Relaxed crystal structures

GeAs (I4mm), relaxed in r2SCAN+D4:
{"group": "I4mm", "cell": {"a": 3.682, "c": 5.93}, "sites": [["Ge", "2a", 0, 0, 0], ["As", "2a", 0, 0, 0.4187]]}

GeAs (Fm-3m), relaxed in r2SCAN+D4:
{"group": "Fm-3m", "cell": {"a": 5.351}, "sites": [["Ge", "4a", 0, 0, 0], ["As", "4b", 0.5, 0.5, 0.5]]}

GeAs (R3m), relaxed in r2SCAN+D4:
{"group": "R3m", "cell": {"a": 3.784, "c": 35.224}, "sites": [["Ge", "3a", 0, 0, 0.7006], ["Ge", "3a", 0, 0, 0.7701], ["Ge", "3a", 0, 0, 0.5584], ["As", "3a", 0, 0, 0.0024], ["As", "3a", 0, 0, 0.4686], ["As", "3a", 0, 0, 0.2565]]}

GeAs (R3m), relaxed in r2SCAN+D4:
{"group": "R3m", "cell": {"a": 7.927, "c": 18.536}, "sites": [["Ge", "9b", 0.5054, 0.4946, 0.0635], ["Ge", "9b", 0.4904, 0.5096, 0.931], ["Ge", "3a", 0, 0, 0.4327], ["As", "3a", 0, 0, 0.5632], ["As", "9b", 0.8516, 0.1484, 0.097], ["As", "9b", 0.1471, 0.8529, 0.8944]]}

GeAs (R3m), relaxed in r2SCAN+D4:
{"group": "R3m", "cell": {"a": 7.789, "c": 18.36}, "sites": [["Ge", "9b", 0.5004, 0.4996, 0], ["Ge", "9b", 0.8329, 0.1671, 0.1634], ["Ge", "3a", 0, 0, 0.1066], ["As", "3a", 0, 0, 0.6084], ["As", "9b", 0.1489, 0.8511, 0.9649], ["As", "9b", 0.1494, 0.8506, 0.4658]]}

GeAs (Cm), relaxed in r2SCAN+D4:
{"group": "Cm", "cell": {"a": 13.634, "b": 3.773, "c": 10.176, "beta": 111.72}, "sites": [["Ge", "2a", 0.6724, 0, 0.7818], ["Ge", "2a", 0.3202, 0, 0.6074], ["Ge", "2a", 0.8151, 0, 0.2213], ["Ge", "2a", 0.1557, 0, 0.3878], ["Ge", "2a", -0.0134, 0, 0.4229], ["As", "2a", 0.4949, 0, 0.5803], ["As", "2a", 0.1469, 0, 0.9218], ["As", "2a", 0.8514, 0, 0.7734], ["As", "2a", 0.3362, 0, 0.0779], ["As", "2a", 0.6346, 0, 0.2258]]}

GeAs (C2/m), relaxed in r2SCAN+D4:
{"group": "C2/m", "cell": {"a": 14.042, "b": 3.786, "c": 14.422, "beta": 129.1}, "sites": [["Ge", "4i", 0.6635, 0, 0.8274], ["Ge", "4i", 0.315, 0, 0.6811], ["Ge", "4i", 0.9084, 0, 0.4969], ["As", "4i", 0.4483, 0, 0.6243], ["As", "4i", 0.1121, 0, 0.9034], ["As", "4i", 0.895, 0, 0.8213]]}

GeAs (C2/m), relaxed in r2SCAN+D4:
{"group": "C2/m", "cell": {"a": 14.239, "b": 3.782, "c": 10.767, "beta": 91.26}, "sites": [["Ge", "4i", 0.4978, 0, 0.8054], ["Ge", "4i", 0.7962, 0, 0.6728], ["Ge", "4i", 0.0872, 0, 0.4969], ["As", "4i", 0.6212, 0, 0.6374], ["As", "4i", 0.0642, 0, 0.9255], ["As", "4i", 0.3222, 0, 0.8157]]}

GeAs (P-4), relaxed in r2SCAN+D4:
{"group": "P-4", "cell": {"a": 8.698, "c": 5.493}, "sites": [["Ge", "4h", 0.8948, 0.7916, 0.2676], ["Ge", "4h", 0.3974, 0.2962, 0.7634], ["Ge", "1d", 0.5, 0.5, 0.5], ["As", "1a", 0, 0, 0], ["As", "4h", 0.6715, 0.9086, 0.4729], ["As", "4h", 0.1723, 0.4094, 0.9714]]}

GeAs (C2), relaxed in r2SCAN+D4:
{"group": "C2", "cell": {"a": 19.899, "b": 5.516, "c": 8.751, "beta": 105.48}, "sites": [["Ge", "2a", 0, 0, 0], ["Ge", "2b", 0, 0.2523, 0.5], ["Ge", "4c", 0.0432, 0.499, 0.7374], ["Ge", "4c", 0.0912, -0.004, 0.4455], ["Ge", "4c", 0.1838, 0.0254, 0.9187], ["Ge", "4c", 0.2315, 0.4682, 0.6358], ["As", "4c", 0.1397, 0.7453, 0.6854], ["As", "4c", 0.0945, 0.2851, 0.9903], ["As", "4c", 0.0579, 0.718, 0.2172], ["As", "4c", 0.2115, 0.7192, 0.1331], ["As", "4c", 0.1774, 0.2653, 0.3784]]}

GeAs (C2), relaxed in r2SCAN+D4:
{"group": "C2", "cell": {"a": 12.322, "b": 5.492, "c": 14.125, "beta": 104.04}, "sites": [["Ge", "2a", 0, 0, 0], ["Ge", "2b", 0, 0.2037, 0.5], ["Ge", "4c", 0.2308, 0.4467, 0.101], ["Ge", "4c", 0.9665, 0.4304, 0.1905], ["Ge", "4c", 0.4095, 0.4385, 0.3629], ["Ge", "4c", 0.1401, 0.468, 0.4538], ["As", "4c", 0.869, 0.6881, 0.046], ["As", "4c", 0.1169, 0.1606, 0.168], ["As", "4c", 0.3093, 0.7234, 0.2361], ["As", "4c", 0.0614, 0.7281, 0.3108], ["As", "4c", 0.2596, 0.1755, 0.3932]]}

GeAs (C2), relaxed in r2SCAN+rVV10:
{"group": "C2", "cell": {"a": 19.889, "b": 5.509, "c": 8.746, "beta": 105.52}, "sites": [["Ge", "2a", 0, 0, 0], ["Ge", "2b", 0, 0.2523, 0.5], ["Ge", "4c", 0.0432, 0.4994, 0.7375], ["Ge", "4c", 0.0913, -0.0034, 0.4452], ["Ge", "4c", 0.1838, 0.0257, 0.9188], ["Ge", "4c", 0.2316, 0.4687, 0.6359], ["As", "4c", 0.1397, 0.7458, 0.6854], ["As", "4c", 0.0947, 0.2857, 0.9908], ["As", "4c", 0.0582, 0.7173, 0.2171], ["As", "4c", 0.2111, 0.7183, 0.1332], ["As", "4c", 0.1773, 0.2672, 0.3777]]}
